Relaxed structures: amorphous Hf0.5Ta0.5O1.93N0.21 on 4H-SiC

The learned potential PET-MAD made the insulator by melting and quenching. DFT then relaxed each cell, the stacks only partly.

A cell of the glass alone (Hf16N6O63Ta16), relaxed in r2SCAN:
101
Lattice="10.7724 -0.0703 0.0475 -0.0703 10.9213 -0.1767 0.0475 -0.1767 11.5" pbc="T T T"
O 4.619 10.739 -0.145
O 10.442 5.246 -0.024
O 10.021 0.822 0.141
O 1.441 2.58 0.06
O 4.655 3.218 0.115
O 2.369 4.944 0.075
O 1.383 10.555 0.21
O 7.347 1.164 0.342
O 4.978 5.761 0.404
O 8.855 3.311 0.74
Ta 3.074 6.642 0.946
Ta 3.174 10.517 1.023
Hf 3.035 3.305 1.238
Hf 8.863 5.429 1.196
O 6.661 9.474 1.415
Hf 0.606 1.236 1.614
O 2.643 8.707 1.645
O 9.508 9.587 1.617
Hf 0.545 8.615 1.691
N 3.003 1.315 1.929
O 6.997 4.327 1.873
O 1.454 6.624 1.921
Hf 7.752 2.418 2.134
O 9.769 7.113 2.121
Ta 5.68 5.687 2.312
O 7.128 6.849 2.299
O 4.405 7.252 2.319
O 3.603 4.836 2.45
O 5.792 1.9 2.459
O 1.183 3.057 2.558
Hf 8.133 8.605 2.704
O 0.872 10.552 2.721
O 9.719 1.81 2.781
O 4.212 10.273 2.774
O 9.635 4.704 3.107
Ta 4.52 1.229 3.57
Ta 10.587 3.229 3.905
Hf 10.656 6.457 3.917
O 0.889 8.285 3.872
Hf 3.549 8.461 3.896
O 7.545 9.935 4.055
O 3.608 2.725 4.227
O 7.936 2.848 4.156
O 1.159 4.961 4.25
O 5.416 5.326 4.156
O 8.8 7.477 4.368
Hf 3.209 4.692 4.596
O 0.706 1.459 4.801
Hf 0.757 10.181 4.759
O 3.296 6.731 4.895
N 5.368 8.418 4.906
N 5.727 0.961 5.119
N 2.753 9.94 5.205
Ta 6.313 9.938 5.556
Ta 7.195 2.099 5.675
O 10.404 3.495 5.806
Hf 5.335 6.554 5.921
O 10.456 6.501 6.01
O 9.939 9.402 6.024
O 8.264 0.777 6.317
O 2.028 3.846 6.331
O 4.358 4.745 6.395
Hf 8.796 7.73 6.36
O 7.248 6.206 6.527
Ta 1.112 2.022 6.601
O 0.991 0.013 6.902
O 7.468 9.217 6.858
O 7.008 3.418 6.962
O 4.921 10.411 6.974
Ta 3.082 10.573 7.047
Hf 0.484 5.129 7.069
N 2.89 1.621 7.426
O 4.654 7.303 7.646
Hf 9.646 -0.012 7.705
O 10.44 1.809 7.785
Hf 3.472 3.739 7.91
O 1.824 6.494 7.902
Hf 7.75 4.842 8.113
O 9.673 4.807 8.19
O 2.787 9.163 8.386
O 8.65 7.314 8.475
O 1.53 4.036 8.803
Ta 3.205 7.322 8.795
O 4.902 2.926 8.986
O 10.451 9.865 9.016
O 8.368 0.754 9.194
O 3.969 5.244 9.271
O 6.47 5.925 9.337
N 7.31 3.587 9.921
Ta 7.478 7.457 9.906
O 10.155 2.803 10.016
O 6 8.663 10.129
Ta 5.395 4.199 10.276
Ta 8.468 2.137 10.472
Ta 0.822 3.909 10.582
O 8.305 9.295 10.639
O 3.118 7.368 10.756
Ta 10.193 9.756 10.825
O 0.217 8.198 11.217
Ta 6.547 10.1 11.339
O 8.132 6.541 11.355

A cell of the glass alone (Hf16N6O63Ta16), relaxed in r2SCAN:
101
Lattice="11.1507 -0.1763 -0.0732 -0.1763 11.5554 -0.2045 -0.0732 -0.2045 11.1271" pbc="T T T"
Ta 3.885 4.073 0.02
O 1.721 1.282 0.183
O 4.125 2.171 0.282
O 0.792 10.224 0.418
Hf 8.072 0.053 0.504
Ta 2.648 10.557 0.536
O 5.641 4.563 0.632
O 5.947 7.762 0.551
O 3.678 9.071 0.73
Ta 1.775 6.266 0.784
O 10.131 0.349 0.871
Ta 6.745 6.055 0.936
O 9.876 8.144 0.858
N 2.599 4.256 1.393
N 8.476 5.753 1.711
O 9.423 2.987 1.788
Hf 2.578 2.029 1.911
O 3.223 0.138 2.134
O 3.175 6.705 2.088
O 0.518 6.57 2.188
Hf 4.728 8.279 2.25
O 8.12 0.286 2.54
Ta 9.856 6.913 2.471
Hf 10.135 1.243 2.707
O 5.95 6.601 2.812
O 6.035 9.584 2.899
O 0.969 1.828 3.008
O 5.598 1.149 3.17
Ta 8.764 4.06 3.157
O 3.395 9.301 3.446
O 3.643 2.904 3.507
N 6.854 4.093 3.642
Hf 2.783 5.155 3.584
O 9.433 8.29 3.654
Hf 6.575 11.2 3.787
O 9.792 5.489 3.858
O 10.34 -0.08 4.232
O 9.344 2.517 4.249
Ta 5.56 2.66 4.192
O 1.449 4.102 4.427
O 2.2 6.725 4.634
Ta 6.065 5.86 4.73
O 4.446 5.025 4.766
Ta 2.579 10.157 4.851
O 0.813 9.455 4.98
Hf 9.9 9.718 5.005
O 8.067 10.736 5.017
O 2.766 0.45 5.091
O 7.064 1.601 5.239
Hf 2.02 2.34 5.153
O 5.684 7.61 5.435
Hf 9.194 1.1 5.775
O 5.386 10.896 5.778
O 0.212 1.789 5.934
O 4.727 2.426 5.877
O 6.875 5.113 6.203
Hf 1.634 7.607 6.196
N 3.122 9.158 6.386
O 10.852 7.283 6.529
O 8.872 8.812 6.622
Hf 5.163 9.036 6.731
O 9.924 11.077 6.756
Hf 5.895 1.249 7
O 2.15 2.801 7.044
O 9.581 2.345 7.323
O 7.796 0.481 7.604
O 9.201 5.27 7.639
O 2.483 6.448 7.573
Ta 9.348 7.176 7.723
Ta 0.437 2.379 7.772
O 7.393 7.01 7.932
Ta 8.517 10.292 7.893
O 6.7 9.681 8.004
O 6.854 2.819 8.074
O 0.407 4.249 8.22
Hf 7.18 4.894 8.248
O 4.483 1.012 8.409
O 5.128 5.055 8.473
O 1.449 0.89 8.731
N 4.821 7.964 8.66
Ta 3.872 6.361 8.778
Hf 8.433 1.919 9.133
O 8.833 8.658 9.21
O -0.118 9.979 9.241
N 10.452 6.718 9.324
Ta 10.38 4.762 9.39
O 10.577 1.928 9.542
Ta 3.14 1.282 9.63
O 2.951 3.22 9.565
O 9.112 -0.184 9.684
O 8.66 3.926 9.673
Hf 6.679 8.158 9.685
O 3.251 11 10.06
O 7.143 6.079 10.202
Hf 0.041 0.253 10.364
Ta 10.766 8.35 10.408
O 3.282 5.793 10.547
O 7.355 1.427 10.734
O 6.946 9.81 10.799
O 1.281 7.593 10.897
O 0.372 4.956 10.97

A cell of the glass alone (Hf16N6O63Ta16), relaxed in r2SCAN:
101
Lattice="11.3485 0.3471 0.1911 0.3471 10.8006 -0.5804 0.1911 -0.5804 10.9989" pbc="T T T"
O 11.414 9.906 0.027
Ta 9.065 5.829 0.084
O 5.245 3.214 0.253
O 8.438 10.334 0.341
Ta 7.311 3.198 0.741
O 10.779 5.37 0.671
O 9.107 7.568 0.733
O 4.774 6.048 0.751
O 5.169 8.855 0.799
O 7.578 5.122 1.048
Ta 0.37 0.512 1.107
Hf 9.951 9.198 1.475
N 2.006 5.173 1.594
Hf 4.287 4.319 1.793
O 1.966 0.229 1.9
N 8.208 2.023 1.856
O 11.31 2.63 2.1
O 3.07 2.793 2.276
Hf 4.773 7.499 2.306
O 11.455 8.136 2.287
O 5.343 0.509 2.406
Ta 7.192 0.322 2.504
O 6.047 3.557 2.595
O 10.375 0.346 2.661
O 2.84 7.954 2.829
N 8.407 9.641 2.773
Ta 1.33 6.726 2.926
Hf 1.276 3.515 3.058
Hf 3.474 0.962 3.3
O 4.313 5.671 3.301
O 11.204 5.605 3.39
O 6.181 7.891 3.476
Hf 9.64 2.057 3.608
O 3.627 10.132 3.819
O 8.618 6.668 3.866
O 7.555 1.376 4.146
O 8.429 3.784 4.062
O 1.849 1.886 4.305
Ta 9.6 5.237 4.349
Hf 7.901 8.521 4.384
O 4.724 2.08 4.512
Ta 6.357 2.898 4.456
O 2.103 4.872 4.5
O 10.947 3.466 4.584
N 1.198 7.385 4.776
Ta 2.483 9.003 4.815
O 1.138 10.326 5.101
O 5.788 4.704 5.155
O 9.711 9.084 5.251
O 6.729 9.975 5.264
O 10.098 1.232 5.357
Hf 3.921 5.448 5.367
O 3.9 7.51 5.467
Hf 0.54 1.81 5.885
Hf 0.823 5.743 6.081
O 10.098 5.767 6.071
Hf 10.485 10.523 6.234
O 6.853 2.797 6.342
O 3.117 9.486 6.608
O 1.077 3.7 6.711
O 7.839 8.064 6.744
O 3.797 3.844 6.827
Ta 6.323 4.439 7.115
O 7.852 5.375 7.093
O 2.471 6.216 7.099
Ta 6.891 9.763 7.055
O 1.983 1.401 7.442
O 5.024 6.012 7.371
Ta 3.703 7.713 7.493
O 8.697 10.601 7.506
Hf 9.165 6.847 7.72
O 5.357 8.688 7.69
O 10.609 1.809 7.796
O 11.222 7.08 7.761
O 11.558 9.937 7.8
O 5.704 0.651 8.124
Ta 2.497 3.228 8.093
O 2.384 8.703 8.696
Hf 2.456 -0.05 8.919
O 6.057 3.955 8.927
Hf 0.459 8.107 8.96
O 9.624 8.523 9.113
O 3.571 1.916 9.184
O 9.263 5.64 9.282
O 7.084 9.486 9.25
N 0.946 3.324 9.434
O 4.09 7.281 9.457
Ta 8.908 10.284 9.477
O 3.171 4.551 9.587
Hf 10.77 2.262 9.666
Hf 5.055 5.476 9.74
O 6.555 6.861 9.753
Ta 5.192 1.131 9.865
Ta 5.572 8.49 9.975
O 1.077 6.425 10.076
N 4.162 -0.412 10.251
O 1.086 0.598 10.285
O 7.19 1.104 10.402
O 9.102 3.13 10.508
O 9.954 0.607 10.576
Ta 1.422 4.742 10.712

A cell of the glass alone (Hf16N6O63Ta16), relaxed in r2SCAN:
101
Lattice="10.9209 0.3169 0.0536 0.3169 11.7444 -0.1181 0.0536 -0.1181 11.2682" pbc="T T T"
Hf 6.759 3.469 0.047
O 8.452 2.059 0.051
O 5.172 7.596 0.051
Hf 6.892 6.732 0.445
O 8.209 10.935 0.449
Ta 2.625 10.953 0.487
O 0.391 1.858 0.622
Hf 3.239 4.804 0.646
O 3.347 0.741 0.718
Ta 9.922 0.88 0.832
Ta 8.754 9.171 0.895
O 4.987 3.776 1.013
O 9.303 7.012 1.136
O 0.679 11.002 1.242
O 6.211 1.25 1.267
Ta 3.448 7.984 1.326
O 7.583 4.919 1.604
O 2.565 3.419 1.946
Hf 4.224 2.039 2.042
O 1.611 7.72 2.023
O 7.263 8.388 2.053
O 2.686 9.813 2.055
O 3.916 6.102 2.229
O 8.926 0.848 2.427
Ta 9.199 5.649 2.366
O 10.644 4.516 2.48
O 9.804 9.506 2.469
O 4.739 8.598 2.551
Ta 0.8 9.354 2.719
Ta 7.088 0.843 3.085
N 6.585 10.962 3.339
O 5.82 2.337 3.357
O 3.471 1.142 3.574
Hf 1.309 3.787 3.686
Ta 6.242 9.114 3.696
O 1.172 10.763 3.902
O 9.112 6.472 3.98
Hf 4.486 5.716 4.215
O 0.517 8.367 4.368
O 3.204 4.104 4.498
O 6.071 4.663 4.518
O 7.721 1.656 4.735
O 1.172 2.183 4.677
O 5.264 7.512 4.783
O 7.725 8.748 4.764
Hf 9.556 8.16 5.074
O 0.843 4.98 5.2
Ta 6.409 2.929 5.285
Hf 2.905 1.54 5.404
O 5.234 9.807 5.738
Hf 1.139 10.002 5.727
O 4.941 2.052 5.93
O 9.948 10.163 5.924
O 3.638 6.12 6.062
O 2.507 8.677 6.111
O 2.53 11.629 6.19
O 7.35 11.294 6.365
Hf 2.256 4.758 6.528
Hf 4.259 8.043 6.571
O 7.246 3.617 6.831
O 9.583 7.553 6.855
O 2.769 2.877 7.076
Ta 5.817 10.599 7.35
Ta 8.945 11.141 7.299
O 9.526 1.009 7.411
O 0.888 10.466 7.745
O 7.342 6.332 7.89
O 4.411 0.475 8.05
O 4.952 4.155 8.178
Hf 2.752 11.333 8.234
O 1.612 5.322 8.293
N 6.642 9.128 8.289
N 4.074 9.737 8.257
Ta 6.723 4.688 8.43
O 4.644 7.2 8.464
Hf 8.626 7.728 8.564
O 9.505 9.698 8.571
Hf 4.089 2.42 8.714
N 7.603 0.189 9.086
Hf 9.08 1.8 9.205
O 1.334 8.115 9.232
O 2.271 1.44 9.264
O 7.822 3.319 9.319
O 10.754 3.012 9.353
O 9.981 6.693 9.547
Ta 5.095 8.659 9.517
Ta 0.361 9.643 9.489
Hf 0.986 6.217 9.853
N 1.876 10.77 10.068
O 5.668 1.938 10.167
O 10.354 11.918 10.163
O 3.199 3.418 10.28
Ta 1.256 2.685 10.431
N 6.56 5.157 10.397
O 5.737 10.584 10.4
Ta 6.592 0.182 10.708
O 7.831 8.069 10.655
O 1.123 4.478 11.085
O 3.637 9.224 11.121
O 10.404 9.189 11.117
O 2.736 6.507 11.189

A cell of the glass alone (Hf16N6O63Ta16), relaxed in r2SCAN:
101
Lattice="11.1074 0.0024 0.3983 0.0024 10.8899 0.2244 0.3983 0.2244 11.4323" pbc="T T T"
O 8.433 1.381 0.455
O 2.687 1.053 0.584
O 4.078 7.939 0.608
Ta 8.223 8.448 0.568
Hf 0.831 0.127 0.824
Hf 9.137 5.05 0.862
Ta 1.407 4.743 1.093
Hf 2.192 7.987 1.254
O 10.652 1.713 1.545
O 8.844 6.98 1.546
O 4.498 2.107 1.689
N 7.91 9.896 1.723
O 4.846 10.202 1.662
O 7.873 3.999 1.988
O 5.209 4.676 2.018
O 2.707 5.916 1.951
Hf 4.776 6.623 2.134
Ta 6.166 3.076 2.213
Hf 9.012 0.782 2.343
N 10.409 9.977 2.269
Ta 3.515 0.553 2.397
O 1.345 3.473 2.378
O 10.788 5.555 2.356
O 2.192 10.015 2.387
O 6.918 1.181 2.6
O 6.335 7.877 2.748
O 0.793 7.684 2.944
Hf 6.344 10.012 2.985
O 3.499 7.836 3.218
O 2.426 1.421 3.612
O 8.883 2.272 3.935
Ta 10.656 9.158 3.928
O 4.811 0.117 3.975
O 5.496 3.062 4.081
O 5.628 5.95 4.114
Ta 10.528 6.119 4.173
O 2.879 4.288 4.331
Hf 1.352 2.99 4.413
N 9.407 7.79 4.416
Hf 7.257 7.188 4.503
O 8.603 5.472 4.578
O 9.522 10.637 4.614
O 10.687 4.155 4.735
Hf 2.244 7.67 4.739
O 7.175 9.272 4.779
Ta 4.582 4.535 4.916
O 0.901 9.367 4.978
O 0.74 6.369 5.083
Ta 8.805 3.567 5.198
O 0.582 1.196 5.34
O 7.179 0.804 5.663
O 3.68 6.622 5.769
Ta 5.204 0.573 5.961
O 7.034 3.906 6.047
O 3.338 0.922 6.135
Ta 8.314 10.279 6.073
O 3.002 8.989 6.194
Ta 1.789 10.712 6.178
O 6.267 7.31 6.26
O 1.447 3.184 6.482
N 4.297 4.089 6.744
O 9.521 2.99 6.798
Ta 4.613 7.89 6.898
O 5.303 9.807 6.945
O 9.684 0.186 7.059
O 5.572 1.78 7.355
Ta 5.978 3.704 7.63
Hf 10.924 1.886 7.665
O 8.137 9.275 7.69
N 1.185 10.809 7.924
Hf 2.618 3.474 8.124
O 6.772 5.347 8.449
O 4.352 7.27 8.594
O 0.634 2.924 8.832
O 2.396 5.248 8.764
O 7.195 3.018 9.079
Ta 9.067 10.371 9.089
N 9.477 1.34 9.35
O 4.668 3.888 9.322
O 3.165 1.829 9.381
Hf 2.352 10.866 9.658
O 4.145 9.982 9.751
O 7.401 10.745 9.887
Hf 3.683 5.944 10.058
Ta 7.112 4.93 10.249
O 0.756 0.847 10.393
Ta 7.663 1.752 10.405
O 9.714 9.239 10.476
O 8.958 3.807 10.736
O 5.788 1.073 10.778
Hf 10.644 2.545 10.922
O 8.372 6.176 10.851
Hf 4.388 2.581 10.986
O 5.597 5.826 10.956
Hf 5.527 9.864 11.097
O 2.184 6.75 11.212
O 6.97 8.474 11.188
O 1.949 9.614 11.331
O 3.125 4.204 11.351
O 6.533 3.302 11.478
O 11.334 4.387 11.723

A cell of the glass alone (Hf16N6O63Ta16), relaxed in r2SCAN:
101
Lattice="11.0403 0.0104 -0.1267 0.0104 10.8691 0.2782 -0.1267 0.2782 11.3174" pbc="T T T"
O 6.076 6.522 0.27
O 3.854 5.255 0.414
O 8.641 3.36 0.539
O 6.096 1.168 0.555
Hf 10.659 0.54 0.773
Hf 7.538 10.477 0.889
O 9.252 6.002 0.995
Hf 2.013 9.107 1.088
O 3.717 2.547 1.226
Ta 10.161 4.425 1.158
Ta 6.993 2.842 1.275
O 3.918 7.853 1.398
O 3.889 10.44 1.444
O 1.018 7.441 1.579
O 10.921 2.373 1.704
O 6.243 4.244 2.204
Hf 5.169 5.965 2.203
O 9.078 10.642 2.219
O 0.759 4.873 2.423
O 1.007 10.432 2.382
O 6.468 10.212 2.614
O 7.571 1.753 2.683
O 6.088 7.637 2.76
Hf 4.693 9.179 2.916
O 9.589 4.03 3.023
Hf 3.561 2.075 3.18
O 3.375 5.842 3.176
Ta 1.56 6.71 3.208
N 2.495 8.596 3.42
Ta 0.633 3.151 3.493
O 1.579 1.417 3.659
N 3.79 0.101 3.8
O 2.453 3.647 3.868
O 8.186 6.201 4.015
O 10.982 6.94 4.033
Ta 7.946 10.822 4.002
Ta 1.919 10.176 4.316
O 4.85 2.981 4.409
O 5.563 5.794 4.391
O 7.907 9 4.427
Ta 6.78 7.348 4.715
Ta 9.152 4.765 4.757
O 5.335 8.805 4.911
O 9.303 0.292 4.964
O 6.574 0.686 4.995
N 10.923 3.541 5.096
Hf 3.76 4.949 5.144
O 1.946 6.062 5.26
O 7.822 3.706 5.414
O 0.563 9.244 5.447
Hf 4.819 10.637 5.862
Hf 6.209 2.639 5.988
O 0.781 0.882 6.065
Hf 0.405 7.094 6.145
O 3.016 9.608 6.1
O 9.72 5.889 6.221
O 4.16 6.596 6.334
O 2.51 3.611 6.485
O 7.31 7.183 6.495
Ta 0.878 2.638 6.703
Hf 10.468 10.346 6.691
O 4.616 1.409 6.826
O 4.994 3.949 6.876
Ta 3.651 8.061 7.224
O 10.085 8.372 7.191
O 5.112 9.49 7.525
O 1.853 7.753 7.62
O 7.322 2.012 7.703
O 10.686 3.311 7.852
Hf 8.77 6.953 7.904
Ta 3.698 2.808 8.024
O 9.963 0.759 8.117
O 7.85 9.997 8.247
N 1.977 1.838 8.291
N 0.144 6.187 8.392
O 0.745 9.93 8.537
Ta 8.167 0.778 8.77
O 4.445 7.556 8.911
Ta 10.5 4.712 9.088
O 8.712 5.216 9.069
O 7.147 7.387 9.122
Hf 6.175 9.13 9.138
O 3.385 4.358 9.211
Hf 0.468 8.084 9.335
Ta 1.018 0.611 9.437
N 4.258 2.037 9.757
O 9.612 7.737 9.807
O 6.417 11.046 10.084
O 0.226 1.833 10.614
O 2.055 8.06 10.579
O 4.759 9.396 10.608
O 2.605 10.892 10.607
O 8.747 0.895 10.714
Ta 4.521 0.434 10.79
Ta 4.075 3.78 10.925
Hf 3.97 7.372 10.856
O 5.888 3.903 10.965
O 0.06 4.684 11.019
Hf 7.867 7.15 11.005
O 7.546 9.017 11.334
O 0.252 10.125 11.261
